Relaxed point defects in ScNZr2 (P-3m1)

Each is one defect in a periodic cell, named by the atoms that it adds and removes. Nearby atoms may have rearranged, and its site needn't be the most stable one. Unless it was free, the lattice is the bulk crystal's, which may come from another functional.

One interstitial He atom (HeN14Sc14Zr28, net moment 0.4 μB), relaxed in r2SCAN with the lattice free:
57
Lattice="6.4888 5.6195 0 1.6222 -8.4292 0 0 0 -15.868" pbc="T T T"
Sc 3.245 -3.773 -14.388
Sc 6.49 -3.767 -14.386
Sc 1.619 -0.958 -14.388
Sc 4.87 -0.958 -14.388
Sc 3.243 1.849 -14.386
Sc 6.491 1.849 -14.386
Sc 1.623 -6.579 -14.331
N 3.244 -5.643 -13.221
N 1.623 -2.834 -13.238
N 4.868 -2.832 -13.238
N 3.243 -0.023 -13.238
N 6.49 -0.023 -13.221
N 4.867 2.787 -13.237
N 6.489 5.597 -13.221
Zr 1.623 -4.7 -11.873
Zr 4.867 -4.707 -11.885
Zr 3.245 -1.896 -11.887
Zr 6.484 -1.898 -11.873
Zr 1.627 0.91 -11.873
Zr 4.868 0.914 -11.885
Zr 6.488 3.724 -11.885
Zr 1.623 -6.579 -9.225
Zr 3.251 -3.77 -9.23
Zr 6.489 -3.77 -9.227
Zr 1.619 -0.964 -9.23
Zr 4.864 -0.954 -9.23
Zr 3.246 1.851 -9.227
Zr 6.488 1.851 -9.227
Zr 1.622 -4.703 -6.694
Zr 4.866 -4.709 -6.696
Zr 3.245 -1.896 -6.703
Zr 6.487 -1.898 -6.694
Zr 1.625 0.913 -6.694
Zr 4.87 0.914 -6.696
Zr 6.487 3.726 -6.696
Zr 1.623 -6.579 -4.042
Zr 3.248 -3.77 -4.047
Zr 6.485 -3.776 -4.041
Zr 1.621 -0.962 -4.047
Zr 4.866 -0.957 -4.047
Zr 3.252 1.85 -4.041
Zr 6.486 1.857 -4.041
N 3.233 -5.652 -2.678
N 1.62 -2.81 -2.701
N 4.848 -2.846 -2.701
N 3.266 -0.033 -2.701
N 6.503 -0.028 -2.678
N 4.867 2.787 -2.69
N 6.487 5.611 -2.678
Sc 1.624 -4.636 -1.57
Sc 6.428 -1.93 -1.57
Sc 1.683 0.877 -1.57
Sc 4.852 -4.722 -1.534
Sc 3.245 -1.896 -1.542
Sc 4.889 0.909 -1.534
Sc 6.483 3.745 -1.534
He 1.623 -6.579 -0.7
